Relaxed structures from a DFT study of randomly placed interstitial N atoms in TiSi2 (Fddd); 6.2 per 100 lattice sites

They can include metastable forms, forms that only their symmetry keeps from distorting, and reference structures, such as a clean host or a free molecule. Many lattices were held, and may come from another functional. Learned potentials proposed many of the starting structures, and made any amorphous part.

A periodic cell (13 N, 140 Si and 70 Ti atoms), relaxed in PBEsol with the lattice free:
223
Lattice="-4.7223 -12.2551 4.4013 4.7595 4.0691 13.2002 -11.9654 8.2299 4.3955" pbc="T T T"
Ti -3.494 -2.146 2.233
Si -1.17 -0.714 2.307
Si -3.538 0.713 2.339
N -2.314 -4.022 2.6
Si -4.563 -11.079 4.243
Ti -7.226 -4.158 4.327
Si -7.187 -1.351 4.343
Ti -4.817 -8.267 4.423
Si -2.38 -6.841 4.364
Si -4.813 -5.421 4.367
Si -4.81 -2.762 4.38
Si -2.397 -1.279 4.442
Si -9.557 2.799 4.423
Ti -2.396 -4.063 4.511
Ti -4.784 0.027 4.47
Ti 0.017 0.069 4.457
Si -7.206 1.329 4.533
Si -2.415 1.349 4.527
Ti -7.163 4.115 4.45
Si -9.561 5.448 4.451
Si -4.766 2.795 4.556
N -5.951 -10.203 4.879
Si -12.959 5.1 6.331
Ti -10.781 -1.961 6.439
Ti -3.597 -6.088 6.462
Si -5.966 -4.801 6.544
Si -1.092 -4.785 6.503
Si -8.384 -3.301 6.467
Ti -5.962 -2.006 6.505
Si -8.363 -0.665 6.456
Si -10.736 0.822 6.481
Si -1.319 3.205 6.465
Si -3.508 -8.866 6.602
Si -5.953 -7.404 6.599
Si -3.62 -3.301 6.583
Ti -1.2 -2.044 6.579
Si -3.591 -0.694 6.631
Ti -8.382 2.097 6.63
Ti -13.178 2.208 6.603
Ti 1.145 2.153 6.647
Si -10.736 3.472 6.606
Si -3.676 4.816 6.634
Si -8.37 4.859 6.554
Ti -10.755 6.218 6.568
Ti -5.997 6.168 6.585
Ti -8.32 -6.11 6.737
Si -10.726 -4.746 6.652
Si -5.992 0.737 6.669
Si -1.184 0.713 6.676
Ti -3.605 2.04 6.7
Si -6.005 3.377 6.658
Ti -5.893 -10.211 6.804
Si -8.326 -8.922 6.775
Si -10.695 -7.34 6.751
Si -2.523 -5.167 8.479
Si -7.024 -2.906 8.535
Si -9.71 -1.104 8.485
Si -4.683 -6.798 8.629
Ti -11.969 0.1 8.593
Si -7.04 5.253 8.642
Si -9.708 7.152 8.608
Ti -2.243 -8.056 8.746
Ti -4.775 -4.059 8.731
Si -11.888 -2.702 8.739
Si -14.316 -1.271 8.74
Si -0.034 -1.329 8.73
Si -11.907 2.863 8.747
Si -4.659 -9.434 8.814
Ti -7.113 -8.111 8.817
Si -7.141 -5.351 8.815
Ti -0.032 -4.182 8.804
Ti -14.282 -4.029 8.811
Ti -9.473 -3.97 8.806
Si -2.383 -2.72 8.791
Si -4.809 -1.322 8.776
Ti -7.235 -0.098 8.795
Ti -2.409 -0.001 8.818
Si -9.533 1.344 8.784
Ti -9.506 4.238 8.825
Si -11.901 5.515 8.815
Si -9.514 -6.798 8.877
Si -11.865 -5.333 8.852
Si -4.807 1.313 8.851
Si -0.013 1.324 8.851
Si -7.194 2.744 8.852
Si -2.399 2.725 8.86
Si 2.386 2.703 8.871
Ti -4.8 4.065 8.858
Ti -0.018 4.193 9.056
Si -2.614 5.171 9.093
N -1.201 -6.064 9.153
N -8.384 -2.013 9.169
N -8.397 6.188 9.246
N -11.838 -0.019 10.523
Si -3.399 -7.233 10.731
Ti -5.908 -6.216 10.798
Ti 1.204 -2.039 10.841
Si -3.58 -4.756 10.865
Si -13.079 -4.726 10.945
Si -5.928 -3.352 10.944
Ti -3.58 -2.003 10.936
Si -1.202 -0.734 10.94
Si 1.21 0.728 10.948
Ti -10.777 1.989 10.923
Si -8.365 -4.844 10.988
Si -10.756 -3.343 11.011
Si -1.228 -3.345 10.969
Si -15.446 -3.246 11.021
Ti -13.049 -1.88 10.963
Si -5.951 -0.703 10.985
Si -8.368 0.746 11.007
Si -3.568 0.739 10.992
Si -13.245 0.935 10.96
Ti -5.968 2.062 11.02
Si -8.367 3.353 11.021
Si -10.78 4.847 11.036
Si -10.81 7.536 11.017
Ti -1.111 -6.169 11.07
Ti -8.331 -2.07 11.105
Ti -1.169 2.055 11.051
Si 1.236 3.343 11.116
Si -3.592 3.361 11.094
Si -5.969 4.832 11.057
Si -1.27 4.832 11.148
Ti -3.647 6.149 11.094
Si -5.973 7.474 11.078
Si -8.378 8.974 11.052
Ti -8.362 6.174 11.163
Si -10.553 -0.909 11.262
N -4.688 -8.111 11.477
N -6.103 -6.179 12.741
N 1.131 -2.131 12.748
Si -2.142 -7.108 13.11
Si -4.796 -5.092 13.068
Ti -2.412 -4.2 13.145
Si -4.745 -2.688 13.089
Si -2.385 -1.358 13.123
Ti 0.04 -0.132 13.123
Ti -4.775 0.043 13.144
Si -11.758 1.209 13.136
Si 2.389 1.342 13.091
Si 0.135 5.156 13.135
Si 0.057 -5.466 13.197
Si -9.536 -5.42 13.233
Ti -7.137 -4.143 13.163
Si -9.556 -2.77 13.24
Si -14.264 -2.64 13.249
Si -7.135 -1.284 13.171
Si -2.374 1.321 13.199
Si -7.157 1.353 13.178
Si -9.558 2.758 13.169
Si -4.795 2.779 13.217
Ti -7.189 4.105 13.21
Si -9.565 5.366 13.204
Si -2.542 6.95 13.157
Ti -9.572 8.185 13.186
Ti -4.714 8.294 13.232
Si -7.155 9.533 13.215
Ti -11.954 -4.141 13.25
Si -11.921 -1.3 13.304
Ti -9.488 0.009 13.281
Si 0.011 2.694 13.296
Ti -2.35 4.126 13.311
Ti 2.454 4.172 13.295
Si -4.788 5.433 13.271
Si -7.129 6.887 13.272
Si -0.201 -3.022 13.388
N -3.577 -6.245 13.473
N -1.049 6.279 13.767
Ti -5.94 -2.033 15.206
Si -1.183 -4.872 15.343
Si -8.334 -3.367 15.299
Si -3.606 -3.367 15.28
Si 1.044 -0.89 15.318
Si -8.301 -0.72 15.342
Si -3.58 -0.718 15.253
Si -5.99 0.749 15.343
Si -1.129 -7.478 15.373
Ti -3.569 -6.16 15.42
Si -5.939 -4.787 15.383
Ti -1.244 -2.056 15.382
Ti -10.723 -2.027 15.401
Si -13.105 -0.692 15.437
Si -10.712 0.748 15.419
Si -1.192 0.68 15.362
Ti -3.575 2.046 15.36
Ti -8.356 2.062 15.354
Si -10.705 3.365 15.367
Si -5.986 3.393 15.369
Si -8.344 4.844 15.376
Ti -5.978 6.166 15.438
Si -8.359 7.515 15.357
Si -5.976 8.956 15.412
Ti -8.359 10.263 15.384
Si 1.176 -3.404 15.488
Si -1.164 3.319 15.468
Si -3.604 4.838 15.45
Si -3.608 7.448 15.478
Ti -1.212 6.099 15.66
Si -6.929 -2.918 17.282
Si -4.944 -1.097 17.284
Si -2.266 -2.875 17.438
Si -9.603 -1.132 17.447
Si -2.556 -5.254 17.464
Si -4.799 1.358 17.532
Si -7.214 2.818 17.515
Ti -4.824 4.111 17.542
Ti -7.137 8.218 17.514
Ti -11.874 0.018 17.626
Ti -7.194 -0.031 17.612
Si -9.513 1.381 17.6
Ti -9.655 4.244 17.553
Si -7.211 5.475 17.579
Si -9.43 7.052 17.595
Si -7.18 11.005 17.591
Ti -4.75 -4.066 17.662
N -8.216 -2.053 18.046
N -3.721 -2.091 18.024
Ti -10.727 2.094 19.74
Si -8.409 3.431 19.665
Si -10.7 -0.691 19.805
Si -8.371 0.803 19.81
Ti -8.352 -1.967 19.959

A periodic cell (13 N, 140 Si and 70 Ti atoms), relaxed in PBEsol with the lattice free:
223
Lattice="-11.9087 -4.0202 0.0004 2.4443 -12.2425 8.8227 -2.4278 8.1743 13.2466" pbc="T T T"
N -2.311 0.02 1.744
Si -8.274 -4.731 2.149
Si -1.144 -3.357 2.089
Si -5.958 -3.331 2.074
Ti -8.378 -2.012 2.104
Si -5.99 -0.711 2.128
Ti -10.564 -6.052 2.19
Si -10.721 -3.304 2.22
Ti -3.531 -1.882 2.243
Si -1.05 -0.925 2.509
N -10.836 -6.051 4.123
Ti -2.382 -4.078 4.23
Si -4.63 -2.9 4.217
Si -7.334 -1.111 4.169
Si -2.352 -6.87 4.271
Si 0.024 -5.384 4.338
Si -4.776 -5.339 4.31
Ti -7.074 -3.904 4.406
Si -9.518 -2.71 4.416
Ti -4.873 -0.149 4.388
Si -7.083 -6.758 4.51
Si -11.9 -1.306 4.484
Ti -9.577 -7.978 4.574
Ti -11.823 -4.104 4.59
Si -2.315 -1.361 4.58
Si -2.353 1.291 4.599
Si -9.392 -5.173 4.674
Si -0.158 -3.024 4.793
N -6.023 -2.043 4.876
N -4.564 -8.188 6.199
N -0.037 -8.173 6.188
N -2.419 -4.17 6.218
N -4.803 -0.055 6.312
Si -8.276 -11.47 6.581
Ti -10.736 -10.24 6.619
Ti -5.777 -10.169 6.613
Ti -3.523 -6.109 6.604
Si -5.903 -4.77 6.564
Si -10.743 0.747 6.62
Si -1.207 3.324 6.636
Si -8.282 -8.829 6.693
Si -5.988 -7.281 6.73
Ti -8.337 -6.104 6.685
Si -8.362 -3.267 6.7
Ti -10.735 -2.029 6.666
Si -8.383 -0.68 6.681
Si -1.212 0.635 6.74
Ti -3.66 1.917 6.686
Si 1.405 -9.024 6.772
Si -10.731 -7.433 6.843
Si -10.72 -4.781 6.825
Ti -1.272 -2.178 6.847
Si -1.346 -7.305 6.937
Ti -5.924 -1.927 6.859
Si -6.128 0.935 6.893
Si -3.379 -9.127 7.036
Si -1.026 -4.938 6.962
Si -3.758 -3.316 6.972
Si -3.43 -0.905 6.953
N -1.006 -10.219 8.399
Si -2.424 -13.312 8.457
Ti -0.034 -12.198 8.527
Si -7.294 -5.112 8.663
Si -9.442 -14.944 8.849
Si -7.141 -13.507 8.791
Si -7.125 -10.881 8.843
Si -9.55 -1.28 8.834
Ti -11.931 0.04 8.758
Si -9.554 1.36 8.776
Si -2.402 2.743 8.807
Si -7.199 2.808 8.84
Ti -4.793 4.109 8.78
Ti -9.471 -12.175 8.885
Ti -4.769 -12.202 8.926
Si -9.484 -9.428 8.871
Ti -7.057 -8.016 8.937
Si -4.544 -6.974 8.852
Si -9.49 -6.769 8.949
Ti -9.529 -4.02 8.925
Si -11.919 -2.7 8.868
Ti -7.165 0.004 8.923
Si -4.749 -9.489 9.028
Si 0.073 -6.821 8.986
Si -11.911 -5.368 8.963
Si -2.365 -5.449 9.025
Ti -4.827 -4.187 9.042
Ti 0.03 -4.086 9.03
Si -7.152 -2.697 8.984
Ti -2.363 -0.014 8.977
Si -4.768 1.344 8.963
Si -2.433 -11.012 9.111
Ti -2.251 -8.255 9.087
Si -2.397 -2.798 9.059
Si -4.765 -1.336 9.061
Si 0.234 -9.277 9.185
N -5.979 -6.051 9.307
Si -13.142 0.805 10.844
Si -6.02 4.873 10.839
Si -10.772 -0.638 10.929
Ti -10.738 2.131 10.891
Si -3.58 3.4 10.949
Si -8.355 0.831 10.954
Ti -5.981 2.127 11.021
Ti -1.22 2.07 11.008
Si -8.38 3.475 10.997
Si -8.287 -12.966 11.071
Si -5.96 -11.485 11.098
Ti -8.29 -10.182 11.06
Si -10.659 -8.852 11.117
Si -8.328 -7.403 11.13
Ti -10.709 -6.081 11.088
Ti -1.145 -6.144 11.139
Si -8.373 -4.722 11.102
Si -1.165 -3.381 11.15
Si -10.745 -3.289 11.065
Si -5.978 -3.29 11.13
Ti -3.565 -2.015 11.142
Ti -8.372 -1.929 11.051
Si -1.177 -0.697 11.101
Si -5.971 -0.621 11.097
Si -3.578 0.747 11.088
Si -10.638 -11.492 11.152
Ti 1.229 -10.347 11.205
Ti -3.533 -10.2 11.174
Si -5.938 -8.864 11.158
Si -3.534 -7.451 11.157
Ti -5.918 -6.108 11.227
Si -3.537 -4.785 11.169
Si -1.242 -11.402 11.319
Si -1.102 -8.897 11.254
Si -2.608 7.127 12.735
Si -11.841 1.283 12.945
Si -4.613 5.292 12.862
Ti -9.53 0.059 13.043
Ti -2.343 4.218 13.145
Ti -7.111 4.265 13.138
Si -9.537 -5.354 13.243
Ti -7.148 -4.053 13.238
Ti -11.9 -3.994 13.232
Si -9.538 -2.71 13.199
Si -4.751 -2.708 13.235
Si 0.031 -2.739 13.249
Si -7.15 -1.267 13.205
Si -2.355 -1.299 13.231
Si -11.933 -1.212 13.182
Ti -4.766 0.07 13.216
Si -7.158 1.414 13.155
Si -2.36 1.386 13.209
Si -4.764 2.826 13.184
Si -9.559 2.851 13.151
Ti -12.023 4.057 13.171
Si -9.587 5.449 13.169
Ti -7.111 -12.223 13.295
Si -9.458 -10.881 13.271
Si -4.758 -10.887 13.314
Si -7.14 -9.47 13.276
Si -2.358 -9.473 13.348
Ti 0.067 -8.176 13.332
Ti -9.498 -8.117 13.269
Ti -4.737 -8.135 13.307
Si -7.151 -6.812 13.314
Si -2.329 -6.824 13.298
Si -4.728 -5.371 13.307
Si 0.045 -5.419 13.265
Ti -2.355 -4.063 13.261
N -13.28 2.178 13.529
N -5.928 6.227 13.534
N -9.609 0.093 14.984
Si -8.368 -3.334 15.344
Si -3.547 -3.329 15.347
Ti -5.952 -1.985 15.336
Si -3.561 -0.659 15.32
Si -5.974 0.775 15.34
Si -5.992 3.419 15.31
Ti -10.682 -10.163 15.395
Si -8.308 -8.813 15.427
Si -1.176 -7.485 15.434
Si -10.71 -7.381 15.393
Si -5.961 -7.413 15.442
Ti -8.353 -6.062 15.397
Ti -3.564 -6.099 15.406
Si -1.153 -4.773 15.373
Si -10.712 -4.707 15.392
Si -5.967 -4.744 15.359
Ti -1.164 -1.989 15.359
Ti -10.685 -1.864 15.407
Si -13.099 -0.631 15.439
Si -1.163 0.794 15.353
Ti -8.404 1.999 15.377
Ti -3.582 2.078 15.364
Ti -5.934 -10.151 15.452
Si -3.561 -8.833 15.464
Si -8.225 -0.847 15.5
Si -10.84 1.023 15.736
Ti -4.754 -4.021 17.425
Si -4.727 -1.268 17.438
Si -9.49 -9.453 17.535
Si 0.046 -6.834 17.519
Si -2.379 -5.371 17.479
Si -7.156 -5.331 17.478
Ti 0.02 -4.065 17.518
Ti -9.552 -3.982 17.536
Si -7.172 -2.693 17.467
Si -2.348 -2.721 17.46
Ti -2.353 0.017 17.462
Ti -7.166 0.083 17.531
Ti -7.129 -8.11 17.618
Si -9.532 -6.777 17.571
Si -4.768 -6.767 17.56
Si -11.89 -5.302 17.571
Si -11.897 -2.665 17.607
Si -9.564 -1.232 17.726
Si -5.828 -3.144 19.434
Si -10.672 -8.796 19.619
Ti -1.194 -6.07 19.553
Si -8.476 -4.92 19.564
Si -3.613 -4.71 19.573
Si -1.178 -3.314 19.624
Ti -3.512 -1.954 19.613
Ti -6.037 -5.985 19.703
Si -8.338 -7.385 19.816
Ti -10.711 -6.063 19.797
N -7.156 -3.981 20.223

A periodic cell (13 N, 140 Si and 70 Ti atoms), relaxed in PBEsol with the lattice free:
223
Lattice="-11.9233 0.0336 -4.3935 -2.3558 -12.2511 8.8032 -2.4227 8.192 13.2208" pbc="T T T"
Si -8.302 -0.731 -2.252
Si -10.703 0.806 -2.202
Ti -10.728 -1.985 -2.056
N -6.007 -1.963 -0.436
Si -11.959 -5.396 -0.101
Ti -9.506 -4.05 -0.081
Ti -11.915 0.028 -0.055
Si -11.973 -2.763 -0.041
Si -9.442 -1.263 -0.03
Ti -2.377 0.01 0.008
Ti -7.022 0.16 -0.031
Si -9.662 1.261 0.083
Si -7.289 -2.879 0.304
Si -4.665 -1.127 0.308
Si -13.291 -5.008 1.984
Si -10.542 -3.25 2.017
Si -10.956 -0.86 2.021
Si -13.135 -7.464 2.199
Ti -10.81 -6.021 2.199
Si -8.369 -4.771 2.247
Si -1.22 -0.721 2.225
Si -13.095 0.698 2.238
Si -3.497 0.755 2.222
Si -8.23 0.9 2.212
Si -13.117 3.322 2.19
Si -5.953 -3.341 2.338
Ti -13.065 -2.165 2.261
Ti -3.559 -2.05 2.297
Si -6.006 -0.697 2.312
Ti -10.693 1.96 2.279
Ti -8.411 -1.927 2.371
Ti -5.945 2.075 2.442
N -11.958 -4.061 2.623
N -9.584 -0.083 2.715
Ti -9.542 -8.182 4.221
Si -11.942 -9.438 4.288
Si -7.187 -6.82 4.313
Ti -2.414 -4.094 4.326
Ti -4.73 0.02 4.336
Si -11.951 -6.849 4.391
Si -4.79 -5.382 4.362
Si -9.539 -5.348 4.4
Ti -7.177 -4.064 4.439
Si -11.938 1.341 4.441
Si -2.348 1.296 4.421
Ti -11.997 4.219 4.359
Ti -11.939 -4.066 4.546
Si -9.533 -2.786 4.529
Si -4.767 -2.766 4.455
Si -11.962 -1.267 4.495
Si -7.146 -1.297 4.511
Si -2.354 -1.319 4.452
Si -7.169 1.338 4.529
Si -9.559 2.788 4.47
Si -4.732 2.819 4.537
Ti -7.16 4.119 4.492
Ti -9.529 0.023 4.638
N -9.536 -8.151 6.186
N -4.843 -8.151 6.153
N -4.758 0.006 6.267
Si -8.291 -11.465 6.401
Ti -10.638 -10.088 6.357
Ti -5.822 -10.089 6.468
Ti -13.166 2.073 6.543
Si -10.783 3.426 6.5
Si -13.103 -8.857 6.599
Ti -8.389 -6.187 6.566
Ti -3.658 -6.245 6.575
Ti -13.098 -6.06 6.556
Si -5.964 -4.784 6.562
Si -8.323 -3.352 6.638
Si -3.571 -3.424 6.583
Si -13.093 -3.258 6.623
Si -10.801 0.775 6.638
Ti -8.351 2.099 6.627
Si -5.956 3.404 6.638
Si -13.12 4.849 6.601
Si -8.357 4.856 6.616
Si -8.094 -9 6.678
Si -10.694 -4.745 6.653
Ti -10.721 -1.998 6.667
Ti -5.882 -1.921 6.658
Si -13.111 -0.667 6.691
Si -8.302 -0.683 6.735
Ti -3.617 1.888 6.658
Si -3.449 -9.046 6.803
Si -10.865 -7.202 6.814
Si -6.119 -7.219 6.91
Si -3.4 -0.928 6.869
Si -6.102 0.92 6.914
N -10.635 -10.086 8.331
Si -6.912 -11.121 8.414
Si -12.148 2.959 8.584
Si -14.227 -6.857 8.7
Ti -14.287 -4.075 8.658
Si -9.436 1.179 8.682
Si -11.718 5.348 8.666
Si -7.122 5.418 8.725
Si -9.561 6.874 8.736
Si -2.35 -10.899 8.844
Si -14.257 -9.477 8.848
Si -11.904 -5.356 8.812
Si -7.175 -5.361 8.787
Si -2.416 -5.426 8.754
Ti -4.788 -4.089 8.762
Ti -9.536 -4.026 8.817
Si -11.92 -2.715 8.819
Si -7.147 -2.727 8.8
Si -14.326 -1.237 8.82
Si -14.312 1.413 8.822
Si -2.41 2.766 8.768
Ti -9.586 4.024 8.801
Ti -4.78 4.099 8.826
Ti -14.296 4.26 8.845
Si -4.758 -9.5 8.916
Ti -11.886 -8.199 8.887
Ti -2.379 -8.175 8.864
Si -9.515 -6.767 8.893
Si -4.748 -6.841 8.913
Si -2.404 -2.799 8.872
Si -9.567 -1.301 8.872
Si -4.768 -1.318 8.941
Ti -2.369 0.016 8.923
Ti -11.907 0.144 8.873
Si -7.178 2.794 8.877
Ti -7.156 -8.226 8.975
Ti -7.171 0.017 8.952
Si -4.767 1.344 8.96
Si -2.533 5.254 8.995
Si -9.459 -9.144 9.165
N -8.141 -10.299 9.283
N -10.773 2.16 9.273
N -13.138 6.128 9.263
N -14.43 -4.091 10.606
Ti -8.328 6.194 10.838
Si -8.37 -4.801 10.931
Si -3.59 -4.788 10.903
Si -5.948 -3.351 10.914
Si -3.57 -7.466 11.026
Si -13.093 -7.429 10.977
Ti -10.721 -6.104 11.022
Ti -5.993 -6.112 10.98
Si -10.753 -3.355 10.995
Ti -13.207 -2.098 10.986
Ti -8.355 -2.033 10.982
Ti -3.557 -2.038 11.037
Si -10.756 -0.714 11.028
Si -13.172 0.75 11.041
Si -13.197 3.395 11.028
Si -3.599 3.388 11.044
Si -10.684 4.928 11.027
Si -5.98 4.852 11.002
Si -5.939 7.481 10.973
Ti -3.528 -10.205 11.059
Si -5.903 -8.902 11.116
Si -8.349 -7.409 11.123
Si -12.961 -4.912 11.129
Si -5.953 -0.671 11.069
Si -3.582 0.729 11.067
Si -8.359 0.755 11.065
Ti -5.976 2.092 11.056
Si -8.365 3.409 11.059
Ti -3.623 6.151 11.051
Si -10.734 -8.831 11.189
Ti -10.763 2.047 11.185
N -15.49 -6.042 12.705
Si -4.764 -5.409 13.039
Ti -7.183 -4.04 13.032
Si -9.568 -2.708 13.144
Si -4.817 -2.714 13.12
Si -11.987 -1.274 13.134
Si -7.204 -1.249 13.145
Si -2.55 7.067 13.098
Ti -4.711 -8.167 13.227
Si -11.901 -6.817 13.215
Si -7.108 -6.834 13.207
Si -9.552 -5.357 13.175
Ti -11.93 -4.033 13.233
Ti -14.384 0.047 13.175
Ti -9.602 0.075 13.181
Ti -4.791 0.065 13.202
Si -7.197 1.41 13.209
Si -4.814 2.838 13.216
Ti -7.244 4.239 13.236
Si -4.832 5.47 13.24
Si -14.321 -2.683 13.284
Si -12.033 1.362 13.276
Si -9.554 2.858 13.257
Si -14.159 -5.191 13.443
N -7.114 -4.036 14.957
Ti -3.528 -6.07 15.132
Ti -6.035 -2.086 15.322
Ti -10.767 -1.969 15.298
Si -13.186 -0.662 15.304
Si -8.386 -0.655 15.269
Si -10.765 0.799 15.341
Si -6.003 0.758 15.318
Si -5.956 -7.462 15.378
Ti -13.06 -6.09 15.403
Ti -8.282 -6.002 15.371
Si -10.711 -4.759 15.364
Si -13.135 -3.335 15.426
Ti -15.547 -1.994 15.396
Si -3.616 -0.678 15.354
Ti -8.391 2.08 15.405
Ti -3.639 2.058 15.372
Si -6.021 3.393 15.387
Si -3.648 4.825 15.416
Si -15.475 -4.752 15.462
Si -8.507 -3.139 15.547
Si -5.823 -5.013 15.579
Si -3.762 -3.102 15.642
Ti -7.172 0.01 17.428
Si -11.895 -2.707 17.469
Si -9.565 -1.279 17.496
Si -4.823 1.307 17.538
Ti -14.339 -4.093 17.637
Ti -9.528 -4.087 17.59
Si -7.126 -2.797 17.622
Si -4.821 -1.287 17.596
Si -7.134 -5.414 17.676
Ti -4.732 -4.162 17.719
Si -5.97 -3.34 19.804
